Relaxed structures from a DFT study of these cases:
- an inhibitor layer of acetone (bound by acetone → C3H5O* + ½ H2) on bare W(110)
- a full inhibitor layer of acetone (bound by acetone → C3H5O* + ½ H2) on bare W(110)

They can include metastable forms and reference structures, such as a clean host or a free molecule. Learned potentials proposed many of the starting structures, and made any amorphous part.

A slab (C27H45O9W84), relaxed in r2SCAN+rVV10 with the first 42 atoms held:
165
Lattice="12.9382 0 0 -5.9863 11.47 0 0 0 25" pbc="T T F"
W 3.862 0.273 6
W 11.586 0.819 6
W 6.373 1.365 6
W 1.159 1.912 6
W 8.883 2.458 6
W 3.669 3.004 6
W -1.545 3.55 6
W 6.179 4.096 6
W 0.965 4.643 6
W 8.69 5.189 6
W 3.476 5.735 6
W -1.738 6.281 6
W 5.986 6.827 6
W 0.772 7.374 6
W 8.497 7.92 6
W 3.283 8.466 6
W -1.931 9.012 6
W 5.793 9.558 6
W 0.579 10.104 6
W -4.635 10.651 6
W 3.09 11.197 6
W 0 0 8.235
W 7.724 0.546 8.235
W 2.51 1.092 8.235
W 10.235 1.639 8.235
W 5.021 2.185 8.235
W -0.193 2.731 8.235
W 7.531 3.277 8.235
W 2.317 3.823 8.235
W 10.042 4.37 8.235
W 4.828 4.916 8.235
W -0.386 5.462 8.235
W 7.338 6.008 8.235
W 2.124 6.554 8.235
W -3.09 7.101 8.235
W 4.635 7.647 8.235
W -0.579 8.193 8.235
W 7.145 8.739 8.235
W 1.931 9.285 8.235
W -3.283 9.832 8.235
W 4.441 10.378 8.235
W -0.772 10.924 8.235
W 6.363 1.346 10.434
W 3.67 3.002 10.447
W 0.77 7.352 10.45
W 3.265 8.452 10.449
W 3.857 0.267 10.464
W 11.586 0.842 10.462
W 1.161 1.92 10.463
W 8.878 2.477 10.469
W -1.544 3.566 10.469
W 6.191 4.11 10.48
W 0.967 4.645 10.477
W 8.691 5.201 10.476
W 3.477 5.734 10.473
W -1.744 6.274 10.485
W 5.987 6.832 10.46
W 8.499 7.922 10.484
W -1.932 9.008 10.468
W 5.806 9.557 10.461
W 0.572 10.088 10.473
W -4.624 10.656 10.466
W 3.089 11.198 10.461
W 7.748 0.499 12.636
W 10.247 1.63 12.624
W 5.075 2.145 12.559
W 1.936 9.264 12.628
W 4.462 10.377 12.563
W 0.055 0.043 12.653
W 2.556 1.116 12.723
W -0.199 2.719 12.678
W 7.493 3.267 12.668
W 2.342 3.828 12.675
W 10.007 4.338 12.718
W 4.854 4.92 12.677
W -0.402 5.464 12.707
W 7.352 6.039 12.697
W 2.124 6.568 12.733
W -3.098 7.127 12.729
W 4.614 7.677 12.652
W -0.558 8.192 12.662
W 7.103 8.772 12.71
W -3.286 9.862 12.688
W -0.764 10.904 12.736
O 10.262 0.302 14.252
H 5.012 2.118 14.489
H 10.62 3.425 14.51
H 1.34 3.94 14.537
H 7.929 5.213 14.512
H -1.398 8.256 14.503
H -4.292 10.072 14.528
C 2.192 10.67 14.493
H 11.956 0.046 14.6
C 6.057 2.611 14.615
H 5.047 7.011 14.553
H 2.807 9.741 14.627
C 8.931 0.424 14.659
O -0.288 2.609 14.747
O -0.523 5.372 14.748
O 2.719 1.047 14.781
O 5.123 4.754 14.784
O 2.129 6.416 14.787
O -3.22 7.179 14.788
O 6.85 8.917 14.791
O -0.644 10.772 14.8
C 0.045 0.31 14.91
C 2.384 4.095 14.922
C 7.592 6.228 14.924
C 4.695 8.023 14.91
C -0.352 8.452 14.9
C 10.299 4.401 14.984
C -3.265 10.177 14.956
H 6.593 1.872 15.201
H 1.355 10.66 15.162
C 5.786 3.818 15.334
C 5.75 8.763 15.441
C 0.001 1.596 15.468
H 2.715 3.266 15.541
C -1.517 5.062 15.497
C 2.446 5.376 15.477
C 8.667 6.913 15.484
H 0.019 7.622 15.49
H 3.791 7.95 15.503
C -0.333 9.716 15.484
C -3.065 11.456 15.48
H 6.721 6.153 15.56
H -2.992 9.35 15.599
H -5.579 11.02 15.587
H 9.49 4.253 15.692
H 9.123 2.229 15.838
C 8.853 1.18 15.958
H 7.86 1.119 16.402
H 5.137 10.454 16.587
H 9.558 0.728 16.669
H 4.377 0.747 16.832
C 6.202 3.963 16.767
C 5.598 9.474 16.755
C 3.401 0.256 16.873
C 0.217 1.89 16.92
H 7.279 3.808 16.871
C -1.363 5.448 16.936
C 2.886 5.64 16.884
H 3.828 6.194 16.883
C 8.647 7.439 16.888
H 8.371 8.497 16.869
C 0.114 9.888 16.912
H 1.004 2.639 17.047
H -1.208 6.527 17.022
H 1.036 9.324 17.074
H 5.944 4.945 17.158
H 6.567 9.65 17.223
H 0.289 10.935 17.158
H -0.706 2.326 17.316
H -0.466 4.961 17.331
H -3.297 7.372 17.332
H 2.713 0.947 17.364
H 5.708 3.195 17.373
H 3.018 4.715 17.444
H 2.14 6.265 17.384
H 4.956 8.91 17.432
H 0.454 0.993 17.487
H -2.224 5.153 17.534
H 7.927 6.903 17.507
H -2.508 10.817 17.467
H -0.633 9.486 17.603

A slab (C21H35O7W84), relaxed in r2SCAN+rVV10 with the first 42 atoms held:
147
Lattice="12.9382 0 0 -5.9863 11.47 0 0 0 25" pbc="T T F"
W 3.862 0.273 6
W 11.586 0.819 6
W 6.373 1.365 6
W 1.159 1.912 6
W 8.883 2.458 6
W 3.669 3.004 6
W -1.545 3.55 6
W 6.179 4.096 6
W 0.965 4.643 6
W 8.69 5.189 6
W 3.476 5.735 6
W -1.738 6.281 6
W 5.986 6.827 6
W 0.772 7.374 6
W 8.497 7.92 6
W 3.283 8.466 6
W -1.931 9.012 6
W 5.793 9.558 6
W 0.579 10.104 6
W -4.635 10.651 6
W 3.09 11.197 6
W 0 0 8.235
W 7.724 0.546 8.235
W 2.51 1.092 8.235
W 10.235 1.639 8.235
W 5.021 2.185 8.235
W -0.193 2.731 8.235
W 7.531 3.277 8.235
W 2.317 3.823 8.235
W 10.042 4.37 8.235
W 4.828 4.916 8.235
W -0.386 5.462 8.235
W 7.338 6.008 8.235
W 2.124 6.554 8.235
W -3.09 7.101 8.235
W 4.635 7.647 8.235
W -0.579 8.193 8.235
W 7.145 8.739 8.235
W 1.931 9.285 8.235
W -3.283 9.832 8.235
W 4.441 10.378 8.235
W -0.772 10.924 8.235
W 0.755 7.371 10.441
W 3.85 0.279 10.469
W 11.568 0.827 10.471
W 6.365 1.362 10.452
W 1.167 1.924 10.462
W 8.885 2.472 10.514
W 3.645 3.005 10.46
W -1.54 3.535 10.484
W 6.198 4.101 10.484
W 0.959 4.649 10.471
W 8.687 5.2 10.472
W 3.475 5.723 10.466
W -1.726 6.296 10.505
W 5.979 6.843 10.454
W 8.493 7.918 10.48
W 3.285 8.457 10.467
W -1.913 9.009 10.464
W 5.806 9.54 10.458
W 0.57 10.086 10.493
W -4.629 10.661 10.462
W 3.111 11.213 10.488
W 5.042 2.116 12.607
W -0.149 2.749 12.604
W 4.825 4.92 12.599
W -0.412 5.478 12.641
W 2.145 6.537 12.635
W -3.095 7.232 12.614
W 1.956 9.236 12.592
W -3.226 9.849 12.599
W -5.927 11.423 12.609
W 7.778 0.576 12.662
W 2.531 1.087 12.694
W 7.448 3.268 12.679
W 2.357 3.78 12.711
W 10.057 4.338 12.746
W 7.262 6.061 12.722
W 4.643 7.612 12.672
W 7.103 8.787 12.675
W 4.453 10.335 12.662
W -0.665 10.894 12.674
W 10.252 1.664 12.803
W -0.559 8.188 12.927
O 8.344 4.565 14.108
O 6.428 0.004 14.336
O 3.612 4.405 14.335
O -3.389 11.193 14.298
O 9.056 0.865 14.37
O 11.643 2.329 14.382
C 8.479 6.889 14.502
C 3.147 9.908 14.496
C 1.259 0.034 14.61
C 6.132 2.404 14.566
C -1.539 4.748 14.56
H -0.414 4.749 14.625
H -3.324 6.815 14.608
C 3.302 6.796 14.558
H 2.02 9.86 14.606
C 7.311 10.334 14.556
C 5.554 1.052 14.657
C 2.75 5.453 14.673
H 4.416 6.845 14.731
C 10.841 3.411 14.75
C 7.725 5.677 14.767
O -0.476 8.197 14.839
H 7.873 9.414 14.792
C 3.772 11.186 14.76
H 7.183 2.43 14.895
H 5.537 3.113 15.137
H 8.149 7.703 15.139
H 3.579 9.143 15.135
H 2.799 7.495 15.223
H 6.452 10.424 15.206
H -1.933 5.486 15.257
H 1.816 1.846 15.61
H 1.372 4.18 15.734
C 1.184 0.972 15.783
H -2.686 9.169 15.839
H -1.716 11.255 15.843
C 4.77 0.748 15.9
H 0.166 1.324 15.932
H 9.297 2.415 15.917
H 6.208 4.692 15.937
C 1.896 5.13 15.867
C 10.051 3.193 16.012
C 6.998 5.43 16.045
H 1.161 5.919 16.039
H 11.194 0.681 16.061
H 4.023 1.52 16.082
C -0.663 8.55 16.114
C 4.452 11.37 16.086
H 9.568 4.121 16.308
H 6.532 6.371 16.348
H 4.903 10.437 16.424
H -2.512 7.577 16.578
C -2.093 8.588 16.552
H 1.391 8.782 16.555
H 1.532 0.464 16.691
H 5.471 0.727 16.744
H 9.679 0.184 16.825
H 10.745 2.905 16.81
H 2.531 5.045 16.758
H 7.669 5.113 16.852
C 0.373 8.825 16.919
H -2.184 9.025 17.546
H 0.202 9.112 17.946

A slab (C18H30O6W84), relaxed in r2SCAN+rVV10 with the first 42 atoms held:
138
Lattice="12.9382 0 0 -5.9863 11.47 0 0 0 25" pbc="T T F"
W 3.862 0.273 6
W 11.586 0.819 6
W 6.373 1.365 6
W 1.159 1.912 6
W 8.883 2.458 6
W 3.669 3.004 6
W -1.545 3.55 6
W 6.179 4.096 6
W 0.965 4.643 6
W 8.69 5.189 6
W 3.476 5.735 6
W -1.738 6.281 6
W 5.986 6.827 6
W 0.772 7.374 6
W 8.497 7.92 6
W 3.283 8.466 6
W -1.931 9.012 6
W 5.793 9.558 6
W 0.579 10.104 6
W -4.635 10.651 6
W 3.09 11.197 6
W 0 0 8.235
W 7.724 0.546 8.235
W 2.51 1.092 8.235
W 10.235 1.639 8.235
W 5.021 2.185 8.235
W -0.193 2.731 8.235
W 7.531 3.277 8.235
W 2.317 3.823 8.235
W 10.042 4.37 8.235
W 4.828 4.916 8.235
W -0.386 5.462 8.235
W 7.338 6.008 8.235
W 2.124 6.554 8.235
W -3.09 7.101 8.235
W 4.635 7.647 8.235
W -0.579 8.193 8.235
W 7.145 8.739 8.235
W 1.931 9.285 8.235
W -3.283 9.832 8.235
W 4.441 10.378 8.235
W -0.772 10.924 8.235
W 0.754 7.375 10.441
W 3.856 0.275 10.478
W 11.573 0.824 10.47
W 6.365 1.365 10.455
W 1.168 1.921 10.463
W 8.884 2.472 10.514
W 3.644 3.007 10.462
W -1.539 3.533 10.486
W 6.193 4.106 10.481
W 0.955 4.653 10.483
W 8.682 5.198 10.474
W 3.466 5.726 10.477
W -1.747 6.264 10.487
W 5.977 6.845 10.458
W 8.496 7.914 10.486
W 3.282 8.459 10.475
W -1.914 9.009 10.451
W 5.809 9.538 10.46
W 0.591 10.121 10.478
W -4.624 10.657 10.47
W 3.117 11.212 10.491
W 5.041 2.115 12.605
W -0.15 2.749 12.599
W 4.824 4.923 12.597
W -3.08 7.207 12.642
W -0.548 8.18 12.606
W 1.948 9.251 12.624
W -3.191 9.825 12.622
W -5.922 11.419 12.615
W 7.785 0.585 12.674
W 2.537 1.08 12.692
W 7.439 3.278 12.677
W 2.351 3.775 12.707
W -0.433 5.494 12.675
W 7.274 6.067 12.727
W 2.112 6.559 12.688
W 4.641 7.614 12.674
W 7.108 8.787 12.675
W 4.449 10.338 12.661
W -0.634 10.876 12.705
W 10.254 1.659 12.804
W 10.056 4.331 12.753
O 8.341 4.549 14.115
O 6.44 0.045 14.349
O 3.612 4.402 14.321
O -3.376 11.181 14.289
O 9.071 0.856 14.378
O 11.65 2.299 14.38
C 8.497 6.871 14.528
C 3.164 9.901 14.512
C 1.273 0.025 14.605
C 6.11 2.432 14.57
C -1.557 4.713 14.57
H -0.43 4.716 14.635
C 3.326 6.793 14.574
H 2.037 9.846 14.643
C 7.327 10.322 14.555
C 5.542 1.077 14.663
C 2.757 5.455 14.676
H -3.311 6.804 14.666
H 4.442 6.831 14.734
C 10.836 3.369 14.752
C 7.725 5.665 14.774
H 7.896 9.408 14.798
C 3.791 11.18 14.766
H 7.157 2.462 14.909
H 5.504 3.143 15.128
H 8.149 7.689 15.15
H 3.606 9.137 15.144
H 2.836 7.494 15.246
H 6.468 10.415 15.205
H -1.956 5.437 15.276
H 1.834 1.834 15.608
H 1.393 4.17 15.739
C 1.2 0.961 15.779
H -1.699 11.245 15.845
C 4.763 0.752 15.905
H 0.183 1.317 15.926
H 9.301 2.368 15.93
H 6.204 4.684 15.947
C 1.923 5.115 15.881
C 10.05 3.15 16.018
H 11.221 0.672 16.063
H 3.997 1.504 16.087
C 6.998 5.418 16.052
H 1.191 5.9 16.074
C 4.479 11.362 16.089
H 9.564 4.076 16.311
H 6.538 6.36 16.36
H 4.929 10.428 16.423
H 1.543 0.452 16.688
H 9.711 0.175 16.833
H 5.463 0.753 16.75
H 10.749 2.871 16.815
H 2.573 5.013 16.76
H 7.671 5.097 16.857
